Relaxed point defects in K16Mo7O29 (Pm)

Each is one defect in a periodic cell, named by the atoms that it adds and removes. Nearby atoms may have rearranged, and its site needn't be the most stable one. Unless it was free, the lattice is the bulk crystal's, which may come from another functional.

One interstitial O atom (K16Mo7O30), relaxed in r2SCAN with the lattice free:
53
Lattice="-3.0786 0.3814 6.6236 9.3644 -0.1474 7.0072 -6.6237 12.9446 13.6734" pbc="T T T"
O -0.375 1.034 2.103
K -0.419 0.537 4.654
K -2.236 3.575 5.109
K 4.267 0.041 5.281
O -1.482 0.743 7.044
O 1.392 2.339 7.079
O -1.471 4.911 7.448
O 4.722 1.089 7.774
Mo -1.656 6.478 8.267
K -0.743 2.461 8.838
Mo 4.406 2.381 8.956
O -3.238 6.558 9.066
O -0.377 6.628 9.462
O 5.897 2.772 9.822
O 3.112 1.825 10.047
O 3.315 5.742 10.993
O -2.616 3.599 11.112
O 0.159 2.918 11.463
K -2.982 6.772 11.707
K 0.839 7.217 11.894
O -1.216 8.744 11.934
Mo -1.255 3.645 12.263
K 2.879 3.177 12.402
O -1.003 5.351 12.658
O 5.281 2.071 13.244
O 4.195 5.244 13.636
O -4.637 8.191 13.706
Mo 6.076 0.661 14.026
K -4.217 10.84 14.25
O 0.521 7.801 14.602
O 0.911 4.226 14.696
Mo 1.215 9.381 14.987
K -1.112 5.835 15.279
K 5.315 3.728 15.472
K 2.545 6.16 15.549
O 2.748 9.025 15.817
O 0.218 10.368 16.068
O -6.125 10.447 16.877
O -3.38 11.376 16.907
Mo -4.699 10.691 17.893
O 3.068 6.335 18.2
K 3.896 9.006 18.223
Mo 1.429 6.612 18.83
K 0.744 10.947 18.799
O 3.39 11.262 18.972
O 1.241 8.319 19.237
O -5.048 11.826 19.233
O -1.58 10.654 20.11
O 1.57 11.732 21.241
K 2.15 9.271 21.581
K -4.427 12.773 21.862
K -0.094 12.537 23.081
O -0.307 12.987 25.629
